Relaxed surfaces of AgCuZnSnSe4 (I-4)

Miller indices refer to the conventional cell with roughly a = 5.9 Å, c = 11.8 Å. A slab's termination, or an adsorbate's site, needn't be the most stable one. Unless it was free, the lattice is the bulk crystal's, which may come from another functional.

A (101) slab (3 Ag, 3 Cu, 12 Se, 3 Sn and 3 Zn atoms), relaxed in r2SCAN+rVV10 with the first 10 atoms held:
24
Lattice="5.804 0 0 -2.902 6.4547 0 0 0 29.2913" pbc="T T F"
Cu 0 6.42 11.723
Se 1.31 4.504 12.384
Zn 0 2.541 13.019
Se 1.449 0.64 13.529
Sn 2.902 5.116 14.315
Se -1.31 3.201 14.974
Ag 2.902 1.236 15.611
Se 1.453 5.663 16.373
Cu 0 3.811 16.907
Se 1.31 1.894 17.569
Se 4.306 0.482 7.231
Se 1.349 3.123 8.138
Zn 0.322 5.245 8.449
Sn -0.048 1.236 9.099
Se -1.454 5.732 9.962
Ag 2.699 3.674 10.25
Se 4.336 1.834 11.204
Zn 2.876 6.404 18.183
Se -1.477 4.475 18.726
Sn 2.863 2.491 19.532
Se 4.396 0.487 20.164
Ag 0.281 4.532 20.543
Cu 0.176 1.807 21.104
Se 1.895 3.049 21.853

A (100) slab (4 Ag, 4 Cu, 16 Se, 4 Sn and 4 Zn atoms), relaxed in r2SCAN+rVV10 with the first 12 atoms held:
32
Lattice="5.804 0 0 0 11.5311 0 0 0 26.0049" pbc="T T F"
Zn 2.902 0 11.551
Sn 0 2.883 11.551
Ag 2.902 5.766 11.551
Cu 0 8.648 11.551
Se 4.351 10.063 12.861
Se 1.592 1.468 13.001
Se 1.31 7.234 13.004
Se 4.355 4.297 13.144
Ag 0 0 14.453
Cu 2.902 2.883 14.453
Zn 0 5.766 14.453
Sn 2.902 8.648 14.453
Se 3.878 4.999 7.292
Se 2.127 6.73 7.32
Zn 0.062 5.892 8.604
Sn 3.46 8.87 8.56
Cu 3.359 3.545 8.992
Ag 5.347 10.94 9.206
Se 4.166 1.557 10.01
Se 1.355 4.301 9.951
Se 4.609 7.195 10.194
Se 1.615 9.905 10.22
Se 4.097 1.429 15.811
Se 1.287 4.14 15.784
Se 4.54 7.323 15.995
Se 1.547 10.066 16.054
Ag 3.359 5.175 16.799
Cu 5.347 9.311 17.013
Zn 2.84 0.127 17.401
Sn 5.246 3.105 17.445
Se 0.775 0.965 18.685
Se 4.828 10.765 18.713

A (101) slab (6 Ag, 6 Cu, 24 Se, 6 Sn and 6 Zn atoms), relaxed in r2SCAN+rVV10 with the first 22 atoms held:
48
Lattice="7.077 0 0 -2.3171 10.5872 0 0 0 29.9529" pbc="T T F"
Se 2.252 0.577 11.85
Se 4.632 5.87 11.85
Cu 1.159 2.661 12.384
Cu 3.539 7.955 12.384
Se 5.951 2.252 13.046
Se 1.254 7.546 13.046
Zn 4.697 4.252 13.68
Zn 0 9.545 13.68
Se 2.369 3.709 14.19
Se 4.749 9.003 14.19
Sn 5.856 0.549 14.976
Sn 1.159 5.843 14.976
Se 5.836 5.176 15.635
Se 1.139 10.469 15.635
Ag 2.317 2.14 16.273
Ag 4.697 7.434 16.273
Se -0.128 1.647 17.034
Se 2.252 6.94 17.034
Cu 5.856 3.731 17.569
Cu 1.159 9.025 17.569
Se 3.571 3.322 18.23
Se -1.126 8.616 18.23
Se 3.412 6.482 7.813
Se 1.062 0.932 7.897
Cu 3.109 1.57 8.627
Se 4.893 2.954 8.697
Se -0.065 7.934 8.762
Zn 2.283 8.108 9.086
Zn 0.179 2.707 9.181
Sn 3.547 4.928 9.75
Sn -1.207 9.878 9.915
Se 1.173 4.262 10.597
Se 3.397 9.561 10.595
Ag 4.581 1.417 10.917
Ag -0.076 6.609 11.003
Zn 7.061 0.031 18.926
Zn 2.415 5.345 18.948
Se 0.02 4.841 19.311
Se 2.385 10.131 19.303
Sn -1.276 6.919 20.201
Sn 3.55 1.679 20.266
Se 1.066 1.139 20.799
Se 3.457 6.262 20.899
Ag 1.861 8.345 21.041
Ag 6.298 3.294 21.122
Cu -0.605 9.715 21.631
Se -0.21 7.639 22.395
Se 4.488 2.259 22.462

A (213) slab (5 Ag, 5 Cu, 20 Se, 5 Sn and 5 Zn atoms), relaxed in r2SCAN+rVV10 with the first 15 atoms held:
40
Lattice="7.077 0 0 2.38 12.758 0 0 0 24.9766" pbc="T T F"
Se 5.836 8.684 10.762
Cu 5.856 0.228 10.964
Se 2.252 10.864 11.323
Zn 2.317 2.208 11.502
Se 3.571 0.123 11.735
Sn 5.856 4.188 12.04
Se 7.066 1.92 12.189
Ag 2.317 6.169 12.578
Se 3.456 3.847 12.913
Cu 5.856 8.149 13.115
Se 6.949 6.027 13.474
Zn 2.317 10.129 13.653
Se 3.571 8.044 13.886
Sn 5.856 12.11 14.191
Se 7.066 9.841 14.34
Sn 1.155 1.137 7.229
Se 8.107 9.552 7.403
Se 4.6 11.53 7.659
Zn 6.93 11.583 7.812
Se 5.964 0.595 8.589
Ag 4.59 2.66 8.828
Se 2.105 2.817 9.155
Cu 1.119 4.887 9.447
Se 5.864 4.84 9.501
Zn 4.703 6.871 9.847
Sn 8.233 9.065 9.817
Se 2.353 6.767 9.965
Ag 4.683 11.109 10.213
Ag 6.649 1.495 14.731
Se 3.406 11.858 15.001
Cu 3.347 3.172 15.269
Se 4.391 1.045 15.825
Zn 6.954 5.081 15.783
Se 1.136 3.068 15.978
Sn 3.341 7.034 16.31
Se 4.592 4.804 16.516
Cu 3.996 10.278 16.518
Ag 6.432 8.766 16.567
Se 8.028 6.787 17.148
Se 4.331 8.655 18.031

A (110) slab (3 Ag, 3 Cu, 12 Se, 3 Sn and 3 Zn atoms), relaxed in r2SCAN+rVV10 with the first 8 atoms held:
24
Lattice="7.077 0 0 -2.3171 6.687 0 0 0 24.8596" pbc="T T F"
Se 2.445 0.902 11.304
Ag 0 0 11.403
Zn 2.38 3.343 11.403
Se 4.708 4.081 11.501
Se 1.126 4.115 13.354
Sn 3.539 0 13.455
Cu -1.159 3.343 13.455
Se 5.938 0.932 13.556
Se 2.468 0.596 7.037
Se 4.808 4.22 7.294
Zn -1.868 6.554 7.875
Ag 2.614 2.917 7.969
Cu 3.34 0.106 9.151
Se 5.759 0.742 9.254
Sn 5.918 3.302 9.347
Se 1.187 4.359 9.532
Se 4.59 4.17 15.349
Zn 4.705 6.593 15.524
Se 2.278 0.752 15.584
Ag 2.028 3.44 15.746
Sn -0.631 3.119 16.754
Cu 1.56 6.42 17.01
Se 5.931 0.731 17.58
Se 1.159 4.388 18.053
